Relaxed structures from a DFT study of CH3N adsorbed on Ru(0001)

They can include metastable forms and reference structures, such as a clean host or a free molecule. Learned potentials proposed many of the starting structures, and made any amorphous part.

A slab (CH3NRu64), relaxed in rev-vdW-DF2 with the first 32 atoms held:
69
Lattice="10.8425 0 0 -5.4212 9.3898 0 0 0 22.5" pbc="T T F"
Ru 0 1.565 6
Ru 2.711 1.565 6
Ru 5.421 1.565 6
Ru 8.132 1.565 6
Ru -1.355 3.912 6
Ru 1.355 3.912 6
Ru 4.066 3.912 6
Ru 6.777 3.912 6
Ru -2.711 6.26 6
Ru 0 6.26 6
Ru 2.711 6.26 6
Ru 5.421 6.26 6
Ru -4.066 8.607 6
Ru -1.355 8.607 6
Ru 1.355 8.607 6
Ru 4.066 8.607 6
Ru 1.355 0.783 8.138
Ru 4.066 0.783 8.138
Ru 6.777 0.783 8.138
Ru 9.487 0.783 8.138
Ru 0 3.13 8.138
Ru 2.711 3.13 8.138
Ru 5.421 3.13 8.138
Ru 8.132 3.13 8.138
Ru -1.355 5.477 8.138
Ru 1.355 5.477 8.138
Ru 4.066 5.477 8.138
Ru 6.777 5.477 8.138
Ru -2.711 7.825 8.138
Ru 0 7.825 8.138
Ru 2.711 7.825 8.138
Ru 5.421 7.825 8.138
Ru 4.073 8.604 10.237
Ru -0.004 1.558 10.276
Ru 2.727 1.566 10.266
Ru 5.415 1.568 10.265
Ru 8.149 1.558 10.278
Ru -1.35 3.909 10.268
Ru 1.363 3.908 10.268
Ru 4.074 3.898 10.266
Ru 6.783 3.906 10.269
Ru -2.704 6.256 10.268
Ru 0.005 6.257 10.268
Ru 2.715 6.266 10.276
Ru 5.425 6.264 10.28
Ru -4.068 8.602 10.28
Ru -1.346 8.605 10.269
Ru 1.37 8.597 10.278
Ru 1.404 0.809 12.327
Ru 4.067 0.766 12.332
Ru 6.737 0.805 12.325
Ru -0.008 3.109 12.334
Ru 2.705 3.133 12.33
Ru 5.436 3.137 12.332
Ru 8.146 3.107 12.335
Ru 4.067 5.422 12.327
Ru -1.352 5.475 12.329
Ru 1.37 5.495 12.334
Ru 6.766 5.495 12.333
Ru -2.731 7.825 12.333
Ru 0.027 7.824 12.335
Ru 9.489 0.858 12.411
Ru 2.646 7.786 12.411
Ru 5.489 7.786 12.406
N 4.07 8.605 13.578
C 4.067 8.607 15.041
H 4.048 7.572 15.417
H 3.178 9.14 15.413
H 4.972 9.11 15.417

A slab (CH3NRu64), relaxed in rev-vdW-DF2 with the first 32 atoms held:
69
Lattice="10.8425 0 0 -5.4212 9.3898 0 0 0 22.5" pbc="T T F"
Ru 0 1.565 6
Ru 2.711 1.565 6
Ru 5.421 1.565 6
Ru 8.132 1.565 6
Ru -1.355 3.912 6
Ru 1.355 3.912 6
Ru 4.066 3.912 6
Ru 6.777 3.912 6
Ru -2.711 6.26 6
Ru 0 6.26 6
Ru 2.711 6.26 6
Ru 5.421 6.26 6
Ru -4.066 8.607 6
Ru -1.355 8.607 6
Ru 1.355 8.607 6
Ru 4.066 8.607 6
Ru 1.355 0.783 8.138
Ru 4.066 0.783 8.138
Ru 6.777 0.783 8.138
Ru 9.487 0.783 8.138
Ru 0 3.13 8.138
Ru 2.711 3.13 8.138
Ru 5.421 3.13 8.138
Ru 8.132 3.13 8.138
Ru -1.355 5.477 8.138
Ru 1.355 5.477 8.138
Ru 4.066 5.477 8.138
Ru 6.777 5.477 8.138
Ru -2.711 7.825 8.138
Ru 0 7.825 8.138
Ru 2.711 7.825 8.138
Ru 5.421 7.825 8.138
Ru -0.005 1.568 10.245
Ru 5.436 1.568 10.246
Ru -2.706 6.246 10.247
Ru 2.718 1.561 10.27
Ru 8.139 1.558 10.271
Ru -1.346 3.909 10.271
Ru 1.359 3.904 10.271
Ru 4.075 3.904 10.27
Ru 6.78 3.911 10.27
Ru 0 6.255 10.27
Ru 2.717 6.256 10.263
Ru 5.433 6.256 10.27
Ru -4.059 8.603 10.27
Ru -1.352 8.605 10.268
Ru 1.359 8.609 10.27
Ru 4.075 8.609 10.271
Ru 6.771 0.781 12.327
Ru 9.495 0.779 12.328
Ru 0.007 3.124 12.328
Ru 5.418 3.121 12.328
Ru 8.133 3.129 12.332
Ru 2.716 3.176 12.337
Ru -1.356 5.483 12.327
Ru 1.357 5.478 12.331
Ru 4.063 5.479 12.329
Ru 6.783 5.485 12.328
Ru 0.04 7.802 12.334
Ru 2.711 7.823 12.331
Ru 5.384 7.797 12.337
Ru 1.381 0.768 12.404
Ru 4.042 0.763 12.409
Ru -2.706 7.856 12.409
N 2.709 0.001 13.739
C 2.707 0.002 15.191
H 2.706 1.037 15.568
H -3.611 8.875 15.568
H -1.818 8.875 15.572
